Relaxed point defects in Rh2ZnGa (Fm-3m)

Each is one defect in a periodic cell, named by the atoms that it adds and removes. Nearby atoms may have rearranged, and its site needn't be the most stable one. Unless it was free, the lattice is the bulk crystal's, which may come from another functional.

One Ga vacancy (Ga15Rh32Zn16), relaxed in r2SCAN:
63
Lattice="-5.9754 5.9754 -5.9754 5.9754 5.9754 -5.9754 5.9754 -5.9754 -5.9754" pbc="T T T"
Rh 4.478 4.478 -13.448
Ga 2.988 0.007 -11.944
Ga 0.007 2.988 -11.944
Zn 2.988 2.988 -11.892
Ga 5.968 2.988 -11.944
Ga 2.988 5.968 -11.944
Rh 1.488 1.488 -10.463
Rh 4.487 1.488 -10.463
Rh 7.473 1.497 -10.454
Rh 1.488 4.487 -10.463
Rh 4.487 4.487 -10.463
Rh 1.497 7.473 -10.454
Ga 0.007 0.007 -8.963
Ga 5.968 0.007 -8.963
Zn 8.963 0 -8.963
Zn 2.988 0.059 -8.963
Zn 0.059 2.988 -8.963
Zn 5.916 2.988 -8.963
Zn 2.988 5.916 -8.963
Ga 0.007 5.968 -8.963
Ga 5.968 5.968 -8.963
Zn 0 8.963 -8.963
Rh 1.497 -1.497 -7.472
Rh 4.478 -1.497 -7.472
Rh 7.472 -1.497 -7.473
Rh -1.497 1.497 -7.472
Rh 1.488 1.488 -7.463
Rh 4.487 1.488 -7.463
Rh 7.473 1.497 -7.472
Rh -1.497 4.478 -7.472
Rh 1.488 4.487 -7.463
Rh 4.487 4.487 -7.463
Rh -1.497 7.472 -7.473
Rh 1.497 7.473 -7.472
Zn 2.988 -2.988 -5.975
Zn 0 0 -5.975
Ga 2.988 0.007 -5.983
Zn 5.975 0 -5.975
Zn -2.988 2.988 -5.975
Ga 0.007 2.988 -5.983
Zn 2.988 2.988 -6.034
Ga 5.968 2.988 -5.983
Zn 0 5.975 -5.975
Ga 2.988 5.968 -5.983
Rh 4.478 -4.478 -4.478
Rh 1.497 -1.497 -4.478
Rh 4.478 -1.497 -4.478
Rh -1.497 1.497 -4.478
Rh 1.497 1.497 -4.478
Rh 4.478 1.497 -4.478
Rh -4.478 4.478 -4.478
Rh -1.497 4.478 -4.478
Rh 1.497 4.478 -4.478
Rh 4.478 4.478 -4.478
Ga 2.988 -2.988 -2.988
Zn 2.988 0 -2.988
Ga -2.988 2.988 -2.988
Zn 0 2.988 -2.988
Ga 2.988 2.988 -2.988
Rh 1.497 -1.497 -1.497
Rh -1.497 1.497 -1.497
Rh 1.497 1.497 -1.497
Zn 0 0 0
